Relaxed structures from a DFT study of interstitial Na at the C core of the basal 30° Shockley partial in SiC (P63mc)

They can include metastable forms and reference structures, such as a clean host or a free molecule. Learned potentials proposed many of the starting structures, and made any amorphous part.

The defect in the dipole's cell (C448NaSi448, charge -1), relaxed in r2SCAN:
897
Lattice="19.1785 -20.1684 -0.681 18.2296 20.1684 0.7312 0 0 12.3107" pbc="T T T"
Si 20.82 -2.2 0.133
C 10.149 -0.473 0.05
C 15.38 -0.328 0.076
C 17.264 -17.957 0.193
Si 20.833 -17.334 0.196
C 20.899 -5.354 0.242
Si 19.107 -4.728 0.229
C 19.056 -2.834 0.158
C 24.435 -2.801 0.186
Si 15.475 -2.215 0.186
Si 26.21 -2.138 0.198
C 15.549 -15.434 0.286
C 20.884 -15.442 0.25
Si 19.112 -14.809 0.26
C 19.14 -12.913 0.291
C 24.499 -12.925 0.316
Si 15.583 -12.285 0.324
Si 20.925 -12.29 0.292
C 15.591 -10.401 0.324
C 20.932 -10.398 0.303
Si 17.368 -9.769 0.302
Si 22.714 -9.764 0.324
C 17.36 -7.876 0.284
C 22.707 -7.862 0.318
Si 15.578 -7.254 0.297
Si 20.919 -7.244 0.284
C 15.557 -5.369 0.269
Si 13.77 -4.739 0.305
Si 24.475 -4.697 0.279
C 13.72 -2.846 0.264
Si 10.212 -2.266 0.293
C 13.805 -12.903 0.364
C 10.258 -10.387 0.426
C 26.288 -10.405 0.386
Si 12.036 -9.766 0.374
C 12.032 -7.884 0.353
Si 10.255 -7.263 0.409
Si 26.286 -7.214 0.393
C 10.252 -5.388 0.409
C 26.282 -5.301 0.36
Si 28.071 -9.772 0.453
C 28.067 -7.858 0.478
Si 8.476 -4.769 0.493
Si 29.894 -4.7 0.544
C 8.466 -2.901 0.536
Si 8.575 0.272 0.532
C 31.672 -5.352 0.597
C 29.938 -2.803 0.604
Si 5.005 -2.218 0.647
C 3.219 -2.843 0.665
Si 31.751 -2.192 0.69
C 5.082 -0.325 0.744
C 31.876 -0.298 0.837
Si 3.329 0.311 0.776
Si 35.415 0.321 0.839
Si 30.14 0.344 0.911
C 3.421 2.202 0.875
Si 7.037 2.795 0.941
C 8.818 2.131 0.989
C 30.2 2.242 1.026
Si 33.736 2.846 0.962
C 7.081 4.692 0.999
Si 5.298 5.339 0.967
Si 7.111 7.857 1.042
Si 28.479 2.973 1.142
Si 10.697 5.288 1.122
Si 32.016 5.376 1.07
C 10.69 7.208 1.127
C 28.49 4.828 1.163
Si 26.71 5.423 1.241
C 26.709 7.3 1.232
Si 12.472 7.849 1.208
Si 28.488 7.909 1.172
C 12.465 9.752 1.218
Si 24.928 10.405 1.226
C 24.93 12.285 1.221
Si 12.472 12.921 1.249
C 25.001 2.253 1.315
Si 12.527 2.775 1.35
C 12.5 4.68 1.262
C 23.185 4.754 1.322
Si 16.079 5.348 1.328
Si 21.407 5.374 1.343
C 16.055 7.246 1.285
C 21.386 7.266 1.31
Si 17.829 7.876 1.305
Si 23.155 7.9 1.285
C 17.819 9.765 1.293
C 23.151 9.778 1.266
Si 14.248 10.388 1.263
Si 19.597 10.4 1.293
C 14.252 12.29 1.283
C 19.603 12.293 1.3
Si 17.827 12.915 1.309
Si 23.16 12.914 1.269
C 17.85 14.804 1.34
C 23.175 14.795 1.299
Si 16.079 15.438 1.34
Si 21.411 15.434 1.336
Si 25.076 0.353 1.437
C 14.349 2.19 1.425
C 19.711 2.216 1.428
Si 17.921 2.836 1.426
Si 23.226 2.866 1.372
C 17.869 4.726 1.359
C 16.127 17.333 1.401
Si 17.918 17.964 1.418
C 23.348 -0.298 1.526
Si 19.809 0.32 1.532
C 17.993 19.859 1.499
C 18.061 -0.322 1.569
Si 14.456 0.295 1.602
C 19.926 -17.959 1.721
Si 18.164 -17.329 1.74
C 16.391 -2.844 1.725
C 21.735 -2.823 1.694
Si 18.148 -2.21 1.682
Si 23.504 -2.182 1.689
C 12.69 -0.335 1.731
C 18.212 -15.439 1.794
Si 16.444 -14.805 1.824
Si 21.79 -14.815 1.799
C 21.817 -12.916 1.83
Si 18.251 -12.289 1.834
C 18.26 -10.401 1.839
Si 20.039 -9.768 1.839
C 14.695 -7.879 1.846
C 20.031 -7.871 1.824
Si 18.247 -7.251 1.815
C 18.226 -5.364 1.779
C 23.584 -5.336 1.82
Si 16.439 -4.736 1.789
Si 21.785 -4.719 1.775
C 27.207 -2.722 1.817
Si 12.822 -2.224 1.815
C 16.47 -12.912 1.854
Si 12.923 -12.272 1.913
Si 23.605 -12.295 1.852
C 12.927 -10.395 1.904
C 23.61 -10.397 1.87
Si 14.702 -9.768 1.866
Si 25.394 -9.763 1.916
C 25.389 -7.85 1.921
Si 12.913 -7.258 1.881
Si 23.599 -7.232 1.862
C 12.894 -5.375 1.864
Si 11.112 -4.741 1.941
Si 27.191 -4.656 1.905
Si 9.366 -9.766 1.971
C 9.365 -7.89 1.956
Si 7.59 -7.269 2.02
Si 28.966 -7.226 2.035
C 7.597 -5.397 2.045
C 11.056 -2.832 1.957
C 28.975 -5.32 2.052
Si 5.838 -4.745 2.106
Si 7.656 -2.246 2.125
Si 29.051 -2.16 2.145
Na 10.206 -0.388 2.135
Si 32.58 -4.724 2.16
C 5.87 -2.855 2.169
C 32.628 -2.826 2.228
Si 2.348 -2.208 2.216
C 7.789 -0.345 2.233
Si 34.427 -2.202 2.267
C 2.418 -0.313 2.294
Si 0.665 0.318 2.316
Si 6.013 0.289 2.299
Si 27.635 0.551 2.347
C 34.513 -0.306 2.366
Si 32.758 0.329 2.402
Si 4.338 2.82 2.434
C 29.273 -0.294 2.455
C 6.114 2.181 2.452
C 32.841 2.219 2.496
C 4.389 4.715 2.49
Si 9.768 2.723 2.631
Si 31.09 2.862 2.566
C 9.792 4.641 2.631
C 31.123 4.751 2.614
Si 7.997 5.305 2.562
C 8.008 7.219 2.587
C 27.62 2.369 2.705
Si 29.369 5.421 2.694
C 29.376 7.297 2.702
Si 9.793 7.844 2.655
C 9.787 9.753 2.682
Si 11.569 10.39 2.747
Si 25.853 2.919 2.825
C 25.828 4.792 2.798
Si 13.398 5.327 2.8
Si 24.056 5.399 2.845
C 13.377 7.23 2.762
C 24.045 7.284 2.821
Si 15.156 7.865 2.812
Si 20.495 7.886 2.846
Si 25.819 7.908 2.777
C 15.144 9.759 2.808
C 20.487 9.771 2.83
C 25.817 9.781 2.758
Si 16.926 10.394 2.83
Si 22.263 10.405 2.809
C 11.569 12.299 2.773
C 16.931 12.291 2.843
C 22.268 12.293 2.81
Si 15.152 12.914 2.831
Si 20.496 12.917 2.839
C 11.623 2.14 2.915
C 22.361 2.23 2.93
Si 15.246 2.822 2.949
C 15.196 4.714 2.87
C 20.531 4.737 2.893
Si 18.748 5.361 2.89
C 18.723 7.256 2.851
C 15.176 14.807 2.863
C 20.516 14.803 2.87
Si 18.749 15.437 2.888
C 18.792 17.33 2.946
C 26.057 -0.247 2.991
Si 22.451 0.335 3.045
C 17.048 2.207 2.977
Si 20.582 2.848 2.952
C 15.425 -0.333 3.136
C 20.707 -0.312 3.089
Si 17.164 0.31 3.089
C 19.056 -2.835 3.234
Si 20.818 -2.199 3.211
C 17.264 -17.957 3.269
Si 20.831 -17.334 3.274
C 20.884 -15.442 3.328
Si 19.111 -14.809 3.338
C 15.567 -5.377 3.344
C 20.899 -5.354 3.32
Si 19.107 -4.729 3.306
C 13.752 -2.87 3.333
C 24.451 -2.788 3.262
Si 15.499 -2.222 3.258
Si 26.237 -2.118 3.281
C 15.55 -15.434 3.362
C 13.805 -12.903 3.44
C 19.139 -12.913 3.368
C 24.498 -12.924 3.394
Si 15.584 -12.287 3.4
Si 20.925 -12.291 3.37
C 15.593 -10.404 3.398
C 20.932 -10.399 3.38
Si 12.037 -9.772 3.45
Si 17.37 -9.772 3.378
Si 22.714 -9.765 3.403
C 12.034 -7.893 3.431
C 17.364 -7.88 3.36
C 22.707 -7.863 3.396
Si 15.584 -7.261 3.375
Si 20.92 -7.245 3.362
C 26.284 -5.301 3.435
Si 13.785 -4.759 3.381
Si 24.481 -4.691 3.356
Si 11.962 0.299 3.418
C 10.257 -10.388 3.502
C 26.288 -10.406 3.464
Si 28.071 -9.772 3.53
Si 10.253 -7.283 3.483
Si 26.286 -7.214 3.47
C 10.249 -5.415 3.492
C 28.067 -7.857 3.555
Si 8.474 -4.79 3.587
Si 29.893 -4.702 3.627
C 31.671 -5.352 3.675
C 8.47 -2.916 3.662
C 3.215 -2.844 3.74
C 29.934 -2.804 3.694
Si 10.242 -2.375 3.667
Si 4.997 -2.218 3.727
Si 31.746 -2.188 3.775
C 5.07 -0.325 3.81
Si 3.321 0.311 3.843
C 31.856 -0.294 3.933
Si 8.563 0.272 3.946
Si 35.416 0.321 3.914
Si 30.1 0.352 4.006
C 3.42 2.203 3.952
Si 7.027 2.801 4.033
Si 33.736 2.846 4.038
Si 5.297 5.341 4.046
C 8.809 2.142 4.109
C 30.203 2.24 4.11
C 7.08 4.695 4.081
Si 32.017 5.376 4.146
Si 7.112 7.856 4.122
Si 28.474 2.929 4.229
C 28.485 4.804 4.244
Si 10.7 5.291 4.205
C 10.692 7.209 4.204
Si 28.487 7.909 4.249
C 10.242 -0.512 4.275
C 12.51 4.697 4.336
Si 26.712 5.417 4.319
C 26.709 7.296 4.309
Si 12.474 7.85 4.285
C 12.465 9.752 4.295
C 23.15 9.778 4.343
Si 14.249 10.388 4.34
Si 24.928 10.404 4.304
C 24.929 12.284 4.299
Si 12.472 12.921 4.327
Si 23.159 12.912 4.345
C 25.001 2.262 4.39
Si 12.548 2.811 4.442
Si 23.227 2.867 4.447
C 17.87 4.727 4.437
C 23.184 4.755 4.399
Si 16.081 5.349 4.406
Si 21.406 5.374 4.42
C 16.055 7.246 4.363
C 21.385 7.266 4.387
Si 17.83 7.876 4.383
Si 23.155 7.899 4.362
C 17.819 9.766 4.371
Si 19.597 10.4 4.37
C 14.252 12.29 4.36
C 19.603 12.292 4.377
Si 17.827 12.915 4.386
C 17.85 14.804 4.417
C 23.173 14.794 4.375
Si 16.079 15.437 4.416
Si 21.409 15.433 4.413
Si 25.115 0.37 4.498
C 14.372 2.191 4.499
C 19.714 2.216 4.506
Si 17.925 2.836 4.505
C 16.127 17.333 4.477
Si 17.917 17.964 4.494
C 23.367 -0.289 4.587
Si 19.812 0.32 4.613
C 17.993 19.859 4.571
C 18.066 -0.32 4.652
Si 14.592 0.296 4.684
C 19.923 -17.959 4.798
Si 18.161 -17.329 4.817
C 16.401 -2.847 4.805
C 21.738 -2.82 4.769
Si 18.155 -2.209 4.761
Si 23.508 -2.174 4.762
C 12.918 -0.384 4.82
C 18.211 -15.439 4.872
Si 16.443 -14.805 4.902
Si 21.788 -14.813 4.878
C 16.469 -12.912 4.932
C 21.816 -12.914 4.908
Si 18.25 -12.29 4.912
Si 23.606 -12.297 4.931
C 18.26 -10.402 4.917
C 23.61 -10.398 4.949
Si 14.709 -9.779 4.943
Si 20.039 -9.769 4.916
C 14.711 -7.898 4.923
C 20.033 -7.873 4.902
Si 18.249 -7.254 4.893
Si 23.599 -7.232 4.938
C 12.938 -5.429 4.942
C 18.23 -5.366 4.857
C 23.585 -5.336 4.894
Si 16.444 -4.74 4.868
Si 21.786 -4.717 4.851
C 27.198 -2.732 4.898
Si 12.9 -2.282 4.896
Si 12.924 -12.274 4.99
C 12.93 -10.398 4.982
Si 25.395 -9.763 4.993
C 9.363 -7.897 5.035
C 25.389 -7.849 4.999
Si 12.934 -7.292 4.959
Si 11.162 -4.856 5.025
Si 27.189 -4.66 4.983
Si 9.365 -9.772 5.05
Si 7.589 -7.275 5.102
Si 28.965 -7.228 5.113
C 7.59 -5.405 5.129
C 28.973 -5.323 5.131
C 11.194 -3.031 5.053
Si 5.828 -4.753 5.187
Si 32.581 -4.725 5.237
Si 7.604 -2.249 5.224
Si 29.021 -2.149 5.224
C 5.84 -2.869 5.251
C 32.633 -2.829 5.303
Si 2.344 -2.208 5.293
Si 34.43 -2.202 5.343
C 7.615 -0.365 5.37
C 2.411 -0.313 5.367
C 34.521 -0.307 5.44
Si 0.659 0.318 5.391
Si 5.925 0.296 5.394
C 29.16 -0.263 5.516
Si 32.77 0.331 5.471
C 6.095 2.185 5.534
Si 4.329 2.827 5.516
C 32.845 2.221 5.573
Si 31.094 2.864 5.64
C 4.385 4.719 5.569
Si 8.004 5.302 5.644
Si 9.802 2.725 5.711
C 9.8 4.646 5.711
C 31.125 4.752 5.691
C 8.009 7.218 5.666
Si 9.794 7.844 5.734
C 27.591 2.373 5.778
Si 29.371 5.422 5.763
C 13.378 7.234 5.841
C 29.377 7.297 5.777
C 9.788 9.753 5.759
C 25.815 9.778 5.835
Si 11.57 10.39 5.825
C 10.272 -0.533 5.929
Si 25.838 2.93 5.9
C 15.198 4.716 5.949
C 25.822 4.798 5.877
Si 13.401 5.333 5.884
Si 24.052 5.402 5.923
C 18.723 7.256 5.929
C 24.042 7.285 5.899
Si 15.157 7.866 5.89
Si 20.495 7.885 5.924
Si 25.817 7.906 5.854
C 15.145 9.76 5.885
C 20.487 9.771 5.908
Si 16.926 10.394 5.907
Si 22.263 10.404 5.887
C 11.569 12.299 5.851
C 16.931 12.291 5.92
C 22.267 12.292 5.888
Si 15.153 12.914 5.909
Si 20.495 12.916 5.916
C 15.177 14.806 5.94
C 20.514 14.802 5.947
C 25.949 -0.285 6.047
C 11.652 2.147 5.961
C 22.366 2.23 6.008
Si 15.252 2.826 6.034
Si 20.584 2.848 6.031
C 20.532 4.737 5.972
Si 18.749 5.361 5.969
Si 18.747 15.436 5.965
C 18.788 17.33 6.023
Si 22.463 0.336 6.115
Si 27.59 0.555 6.142
C 17.053 2.208 6.057
C 15.458 -0.334 6.242
C 20.717 -0.311 6.168
Si 11.898 0.25 6.243
Si 17.184 0.312 6.187
C 17.263 -17.956 6.347
C 19.06 -2.834 6.314
C 24.434 -2.801 6.341
Si 15.52 -2.224 6.346
Si 20.823 -2.199 6.289
Si 20.826 -17.331 6.352
C 15.549 -15.434 6.441
C 20.881 -15.44 6.406
Si 19.11 -14.808 6.416
C 19.138 -12.913 6.447
Si 20.924 -12.29 6.448
C 17.368 -7.883 6.439
Si 20.921 -7.245 6.44
C 15.578 -5.384 6.424
C 20.901 -5.354 6.398
Si 19.109 -4.729 6.384
Si 24.474 -4.697 6.434
C 13.783 -2.883 6.425
Si 26.209 -2.138 6.353
C 13.804 -12.904 6.519
C 24.502 -12.929 6.471
Si 15.584 -12.289 6.48
C 15.595 -10.407 6.479
C 20.932 -10.398 6.459
C 26.288 -10.406 6.541
Si 12.038 -9.777 6.53
Si 17.371 -9.774 6.457
Si 22.715 -9.764 6.48
C 12.036 -7.901 6.51
C 22.708 -7.862 6.474
Si 15.589 -7.266 6.453
Si 26.285 -7.214 6.549
C 26.281 -5.301 6.515
Si 13.799 -4.77 6.465
Si 10.274 -2.328 6.533
C 10.257 -10.392 6.581
Si 28.071 -9.771 6.608
C 28.067 -7.857 6.633
Si 10.252 -7.297 6.569
C 10.25 -5.439 6.57
Si 8.485 -4.783 6.658
Si 29.894 -4.7 6.699
C 8.495 -2.906 6.708
C 31.672 -5.352 6.753
C 3.203 -2.847 6.82
C 29.938 -2.803 6.759
Si 4.98 -2.219 6.807
Si 31.751 -2.192 6.845
C 5.02 -0.327 6.897
Si 8.713 0.2 6.874
Si 3.294 0.313 6.927
C 31.877 -0.297 6.992
Si 35.412 0.321 6.993
C 3.41 2.205 7.031
Si 30.14 0.344 7.066
Si 7.054 2.769 7.106
Si 33.735 2.846 7.117
Si 5.305 5.332 7.124
C 8.853 2.101 7.169
C 30.2 2.242 7.181
C 7.091 4.677 7.157
Si 32.015 5.375 7.225
Si 7.113 7.855 7.199
Si 28.48 2.973 7.297
C 28.49 4.828 7.318
Si 10.702 5.293 7.284
C 10.693 7.211 7.282
Si 28.487 7.906 7.327
C 12.508 4.692 7.411
Si 26.71 5.422 7.396
C 16.055 7.247 7.441
C 26.708 7.298 7.387
Si 12.474 7.852 7.364
Si 23.154 7.898 7.44
C 12.465 9.754 7.373
C 17.819 9.766 7.449
C 23.15 9.777 7.421
Si 14.249 10.389 7.418
Si 19.597 10.4 7.448
Si 24.927 10.401 7.383
C 14.253 12.29 7.438
C 24.927 12.28 7.378
Si 12.472 12.921 7.404
Si 23.158 12.91 7.425
C 25.001 2.253 7.471
Si 12.544 2.794 7.509
Si 23.226 2.866 7.528
C 17.87 4.727 7.516
C 23.184 4.753 7.478
Si 16.081 5.35 7.486
Si 21.406 5.374 7.499
C 21.385 7.265 7.466
Si 17.83 7.876 7.461
C 19.602 12.292 7.455
Si 17.827 12.915 7.464
C 17.849 14.804 7.495
C 23.168 14.789 7.455
Si 16.078 15.437 7.494
Si 21.405 15.431 7.492
Si 25.076 0.353 7.594
C 14.364 2.191 7.573
C 19.715 2.217 7.585
Si 17.925 2.837 7.585
C 16.125 17.333 7.555
Si 17.915 17.964 7.572
C 18.076 -0.32 7.74
C 23.347 -0.297 7.684
Si 14.507 0.293 7.738
Si 19.818 0.321 7.696
C 17.989 19.859 7.65
Si 18.16 -2.209 7.845
Si 23.504 -2.182 7.846
C 12.777 -0.363 7.802
C 19.92 -17.958 7.877
Si 18.16 -17.328 7.895
C 18.21 -15.438 7.949
C 18.232 -5.366 7.936
Si 16.448 -4.74 7.949
Si 21.784 -4.719 7.931
C 16.408 -2.848 7.891
C 21.734 -2.823 7.852
Si 12.859 -2.25 7.945
Si 16.443 -14.804 7.98
Si 21.789 -14.814 7.954
C 16.469 -12.913 8.011
C 21.816 -12.915 7.985
Si 18.25 -12.29 7.991
Si 23.607 -12.298 8.008
C 18.26 -10.402 7.996
C 23.61 -10.398 8.025
Si 14.706 -9.775 8.022
Si 20.039 -9.768 7.994
C 14.705 -7.891 8.001
C 20.033 -7.873 7.981
Si 12.925 -7.279 8.036
Si 18.251 -7.253 7.972
Si 23.599 -7.232 8.017
C 12.921 -5.409 8.017
C 23.584 -5.336 7.976
C 27.207 -2.722 7.972
Si 12.923 -12.274 8.069
C 12.929 -10.399 8.062
Si 9.364 -9.773 8.13
Si 25.394 -9.763 8.071
C 9.361 -7.902 8.117
C 25.389 -7.85 8.077
Si 11.144 -4.795 8.078
Si 27.191 -4.656 8.06
C 11.139 -2.936 8.054
Si 7.589 -7.272 8.177
Si 28.966 -7.226 8.19
C 7.594 -5.401 8.199
C 28.975 -5.319 8.207
Si 5.833 -4.748 8.259
Si 32.58 -4.724 8.316
C 5.851 -2.863 8.315
Si 7.633 -2.238 8.276
Si 29.051 -2.16 8.3
C 32.628 -2.826 8.384
Si 2.337 -2.208 8.372
Si 34.427 -2.202 8.422
C 7.667 -0.36 8.354
C 2.396 -0.313 8.449
Si 5.953 0.289 8.431
C 34.514 -0.306 8.522
Si 0.652 0.319 8.472
Si 27.636 0.551 8.503
C 29.273 -0.294 8.61
Si 32.758 0.329 8.558
C 6.102 2.179 8.604
Si 4.334 2.823 8.588
C 4.387 4.716 8.645
C 32.841 2.22 8.652
Si 31.09 2.862 8.722
Si 8.006 5.3 8.719
C 8.009 7.218 8.743
Si 9.801 2.711 8.777
C 9.798 4.644 8.786
C 31.123 4.75 8.77
Si 29.369 5.42 8.85
Si 9.794 7.845 8.811
C 9.787 9.754 8.837
C 27.621 2.369 8.861
C 13.378 7.233 8.918
C 29.376 7.296 8.859
Si 25.818 7.905 8.932
C 25.815 9.777 8.914
Si 11.57 10.39 8.903
C 11.569 12.299 8.929
C 11.643 2.16 9.034
Si 25.853 2.919 8.981
C 15.195 4.714 9.025
C 25.828 4.792 8.954
Si 13.397 5.329 8.959
Si 18.748 5.361 9.048
Si 24.055 5.398 9.001
C 18.723 7.256 9.007
C 24.044 7.282 8.977
Si 15.155 7.865 8.968
Si 20.495 7.885 9.002
C 15.145 9.759 8.963
C 20.486 9.771 8.986
Si 16.926 10.394 8.985
Si 22.263 10.404 8.965
C 16.931 12.291 8.998
C 22.266 12.29 8.967
Si 15.152 12.914 8.987
Si 20.495 12.915 8.995
C 15.176 14.807 9.018
C 20.512 14.8 9.026
Si 18.746 15.435 9.044
C 26.057 -0.247 9.147
C 17.046 2.207 9.133
C 22.361 2.23 9.087
Si 15.243 2.821 9.108
Si 20.581 2.848 9.11
C 20.531 4.737 9.05
C 18.784 17.329 9.101
Si 22.452 0.335 9.204
C 10.186 -0.486 9.271
C 15.41 -0.331 9.298
C 20.708 -0.311 9.253
Si 11.791 0.252 9.278
Si 17.154 0.31 9.254
C 17.263 -17.956 9.425
Si 20.828 -17.331 9.428
C 19.057 -2.834 9.398
C 24.451 -2.788 9.418
Si 15.495 -2.219 9.415
Si 20.819 -2.199 9.371
Si 26.237 -2.118 9.437
C 15.55 -15.434 9.519
C 20.882 -15.44 9.483
Si 19.11 -14.808 9.493
C 19.139 -12.913 9.525
C 24.5 -12.927 9.549
Si 20.924 -12.29 9.525
C 20.932 -10.398 9.537
Si 17.369 -9.771 9.535
C 17.364 -7.879 9.516
Si 15.584 -7.259 9.53
Si 20.92 -7.245 9.518
C 15.568 -5.376 9.501
C 20.899 -5.354 9.478
Si 13.785 -4.753 9.536
Si 19.108 -4.729 9.465
Si 24.481 -4.691 9.512
C 13.752 -2.864 9.486
C 13.805 -12.903 9.597
Si 15.584 -12.287 9.558
C 15.593 -10.404 9.557
C 26.288 -10.405 9.619
Si 12.037 -9.771 9.607
Si 22.714 -9.765 9.558
C 12.035 -7.893 9.587
C 22.707 -7.863 9.552
Si 10.254 -7.279 9.639
Si 26.286 -7.214 9.625
C 10.251 -5.415 9.634
C 26.284 -5.301 9.591
Si 10.237 -2.254 9.573
C 10.257 -10.389 9.661
Si 28.071 -9.771 9.685
C 28.067 -7.857 9.711
Si 8.483 -4.772 9.728
C 31.671 -5.352 9.831
Si 29.893 -4.702 9.782
C 8.48 -2.906 9.777
C 29.934 -2.804 9.85
C 3.207 -2.846 9.893
Si 4.986 -2.219 9.873
Si 31.746 -2.188 9.93
Si 8.665 0.223 9.901
C 5.031 -0.327 9.95
Si 3.3 0.313 9.994
C 31.857 -0.294 10.089
Si 35.416 0.321 10.072
C 3.413 2.204 10.105
Si 30.1 0.352 10.161
C 8.829 2.12 10.238
Si 7.047 2.782 10.175
Si 33.736 2.847 10.195
C 7.084 4.686 10.233
Si 5.302 5.336 10.199
C 30.203 2.24 10.265
Si 32.016 5.376 10.302
Si 7.112 7.856 10.275
Si 28.474 2.929 10.384
C 28.486 4.804 10.4
Si 10.7 5.293 10.356
C 10.692 7.212 10.359
Si 12.473 7.85 10.441
Si 28.487 7.909 10.406
C 25.001 2.262 10.546
C 12.505 4.692 10.489
Si 26.712 5.417 10.474
C 16.054 7.245 10.519
C 21.385 7.266 10.543
C 26.71 7.296 10.465
Si 17.828 7.876 10.539
Si 23.155 7.899 10.517
C 12.465 9.753 10.451
C 17.818 9.765 10.527
C 23.15 9.778 10.499
Si 14.249 10.388 10.496
Si 19.597 10.399 10.526
Si 24.927 10.404 10.46
C 14.253 12.29 10.516
C 19.602 12.292 10.534
C 24.928 12.283 10.455
Si 12.472 12.921 10.482
Si 17.827 12.915 10.543
Si 23.159 12.912 10.501
C 23.17 14.791 10.529
Si 12.535 2.792 10.574
Si 23.227 2.867 10.603
C 17.868 4.726 10.594
C 23.184 4.755 10.555
Si 16.077 5.347 10.564
Si 21.406 5.374 10.576
C 17.85 14.804 10.574
Si 16.079 15.437 10.573
Si 21.407 15.432 10.568
C 16.127 17.332 10.634
C 23.368 -0.289 10.744
Si 25.116 0.37 10.654
C 14.357 2.194 10.651
C 19.709 2.216 10.664
Si 17.919 2.835 10.663
Si 17.917 17.963 10.652
C 17.992 19.859 10.732
C 18.049 -0.32 10.814
Si 14.483 0.296 10.811
Si 19.801 0.32 10.772
C 21.739 -2.821 10.927
Si 18.144 -2.209 10.921
Si 23.509 -2.174 10.918
C 12.765 -0.349 10.865
C 19.926 -17.959 10.955
Si 18.163 -17.329 10.973
C 18.212 -15.439 11.027
Si 21.788 -14.813 11.032
Si 18.246 -7.251 11.05
C 18.224 -5.363 11.014
C 23.585 -5.336 11.05
Si 16.436 -4.734 11.026
Si 21.787 -4.717 11.008
C 16.386 -2.841 10.968
Si 12.838 -2.231 11.013
Si 16.444 -14.805 11.058
C 16.469 -12.912 11.088
C 21.816 -12.914 11.063
Si 12.923 -12.271 11.146
Si 18.25 -12.289 11.068
Si 23.606 -12.296 11.085
C 12.928 -10.395 11.139
C 18.259 -10.401 11.074
C 23.61 -10.397 11.103
Si 14.705 -9.771 11.099
Si 20.038 -9.768 11.072
Si 25.395 -9.763 11.148
C 14.701 -7.886 11.078
C 20.03 -7.872 11.058
Si 12.922 -7.268 11.113
Si 23.599 -7.232 11.093
C 12.914 -5.397 11.093
Si 11.138 -4.779 11.148
Si 27.189 -4.66 11.138
C 11.123 -2.929 11.11
C 27.198 -2.732 11.053
Si 9.367 -9.764 11.208
C 9.366 -7.886 11.194
C 25.389 -7.849 11.154
Si 7.59 -7.268 11.253
Si 28.965 -7.228 11.268
C 7.593 -5.398 11.274
C 28.973 -5.323 11.286
Si 5.832 -4.748 11.334
Si 7.617 -2.244 11.333
Si 32.582 -4.725 11.393
C 5.844 -2.865 11.39
Si 29.021 -2.149 11.379
C 7.617 -0.36 11.383
C 32.633 -2.829 11.459
Si 2.349 -2.208 11.45
Si 34.43 -2.202 11.499
C 2.421 -0.313 11.532
Si 5.926 0.297 11.493
C 34.521 -0.307 11.597
Si 0.665 0.318 11.553
Si 32.77 0.331 11.627
C 29.16 -0.263 11.671
C 6.096 2.185 11.678
C 32.845 2.221 11.729
Si 4.331 2.828 11.664
C 4.385 4.72 11.722
Si 9.789 2.728 11.837
Si 31.094 2.864 11.796
C 31.125 4.752 11.847
Si 8.002 5.305 11.793
C 8.007 7.221 11.82
C 27.591 2.373 11.934
C 9.794 4.652 11.86
Si 29.371 5.423 11.919
C 29.377 7.298 11.933
Si 9.793 7.844 11.888
C 9.787 9.753 11.915
C 25.823 4.799 12.033
Si 13.392 5.323 12.037
C 13.376 7.229 11.998
Si 15.154 7.864 12.046
Si 25.819 7.908 12.009
C 15.144 9.758 12.041
C 25.817 9.782 11.991
Si 11.569 10.39 11.98
Si 22.263 10.405 12.043
C 11.569 12.299 12.006
C 22.268 12.293 12.044
C 11.627 2.168 12.109
Si 25.839 2.93 12.055
C 15.192 4.712 12.105
C 20.532 4.736 12.127
Si 18.748 5.361 12.124
Si 24.052 5.403 12.078
C 18.724 7.256 12.084
C 24.043 7.286 12.054
Si 20.495 7.886 12.08
C 20.487 9.771 12.063
Si 16.925 10.393 12.063
C 16.931 12.29 12.076
Si 15.152 12.914 12.065
Si 20.496 12.917 12.073
C 15.177 14.806 12.096
C 20.515 14.802 12.104
Si 18.749 15.437 12.122
C 25.95 -0.285 12.203
C 17.039 2.206 12.213
C 22.364 2.23 12.163
Si 15.236 2.819 12.185
Si 20.582 2.847 12.186
C 18.791 17.331 12.18
C 20.714 -0.312 12.321
Si 11.764 0.271 12.315
Si 17.135 0.31 12.336
Si 22.461 0.335 12.27
Si 27.59 0.555 12.297
